Relaxed point defects in Tc2Sc (Fd-3m)

Each is one defect in a periodic cell, named by the atoms that it adds and removes. Nearby atoms may have rearranged, and its site needn't be the most stable one. Unless it was free, the lattice is the bulk crystal's, which may come from another functional.

One Sc vacancy (Sc15Tc32), relaxed in r2SCAN:
47
Lattice="7.385 0 -7.385 -7.385 -7.385 0 0 7.385 -7.385" pbc="T T T"
Tc 1.843 1.843 -14.758
Tc 3.696 3.696 -14.758
Tc 1.843 0.012 -12.927
Tc 0.012 1.843 -12.927
Tc 5.526 3.696 -12.927
Tc 3.696 5.526 -12.927
Sc -0.923 -0.923 -11.993
Tc 3.696 0.012 -11.074
Tc 5.526 1.843 -11.074
Tc 0.012 3.696 -11.074
Tc 1.843 5.526 -11.074
Sc 0.97 0.97 -10.201
Sc 4.569 4.569 -10.201
Tc -0.003 -1.843 -9.228
Tc -1.843 -0.003 -9.228
Tc 3.696 1.843 -9.244
Tc 1.843 3.696 -9.244
Sc -0.923 -4.608 -8.308
Sc -4.608 -0.923 -8.308
Sc 2.762 -0.923 -8.308
Sc -0.923 2.762 -8.308
Tc -1.843 -1.843 -7.388
Tc -0.003 -0.003 -7.388
Tc 1.848 1.848 -7.384
Tc 3.691 3.691 -7.384
Sc 4.612 0.927 -6.458
Sc 0.927 4.612 -6.458
Sc 0.97 -2.816 -6.415
Sc -2.816 0.97 -6.415
Tc -1.847 -3.694 -5.537
Tc -3.694 -1.847 -5.537
Tc 1.848 0.001 -5.537
Tc 0.001 1.848 -5.537
Sc -4.616 -4.616 -4.616
Sc -0.923 -0.923 -4.623
Tc -1.847 -5.537 -3.694
Tc -5.537 -1.847 -3.694
Tc 3.691 0.001 -3.694
Tc 0.001 3.691 -3.694
Sc -2.773 -2.773 -2.773
Sc 0.927 0.927 -2.773
Tc -3.694 -5.537 -1.847
Tc -5.537 -3.694 -1.847
Tc -0.008 -1.838 -1.838
Tc -1.838 -0.008 -1.838
Tc -1.838 -1.838 -0.008
Tc -0.008 -0.008 -0.008

One Tc vacancy (Sc16Tc31), relaxed in r2SCAN:
47
Lattice="7.385 0 -7.385 -7.385 -7.385 0 0 7.385 -7.385" pbc="T T T"
Tc 1.768 1.768 -14.752
Tc 1.768 0.018 -13.002
Tc 0.018 1.768 -13.002
Tc 5.53 3.714 -12.945
Tc 3.714 5.53 -12.945
Sc -0.929 -0.929 -11.982
Sc 2.732 2.732 -12.038
Tc 5.53 1.825 -11.056
Tc 1.825 5.53 -11.056
Sc 0.914 0.914 -10.159
Sc 4.604 4.604 -10.166
Tc 0.005 -1.854 -9.239
Tc -1.854 0.005 -9.239
Tc 3.714 1.825 -9.24
Tc 1.825 3.714 -9.24
Sc -0.929 -4.597 -8.314
Sc -4.597 -0.929 -8.314
Sc 2.774 -0.914 -8.299
Sc -0.914 2.774 -8.299
Tc -1.854 -1.854 -7.38
Tc 0 0 -7.385
Tc 1.854 1.854 -7.39
Tc 3.692 3.692 -7.385
Sc 0.914 -2.774 -6.471
Sc -2.774 0.914 -6.471
Sc 4.597 0.929 -6.456
Sc 0.929 4.597 -6.456
Tc -1.825 -3.714 -5.53
Tc -3.714 -1.825 -5.53
Tc 1.854 -0.005 -5.531
Tc -0.005 1.854 -5.531
Sc -4.604 -4.604 -4.604
Sc -0.914 -0.914 -4.611
Tc -1.825 -5.53 -3.714
Tc 0 -3.692 -3.692
Tc -5.53 -1.825 -3.714
Tc -3.692 0 -3.692
Tc 3.692 0 -3.692
Tc 0 3.692 -3.692
Sc 0.929 0.929 -2.788
Sc -2.732 -2.732 -2.732
Tc -3.714 -5.53 -1.825
Tc -5.53 -3.714 -1.825
Tc -0.018 -1.768 -1.768
Tc -1.768 -0.018 -1.768
Tc -3.692 -3.692 0
Tc -1.768 -1.768 -0.018
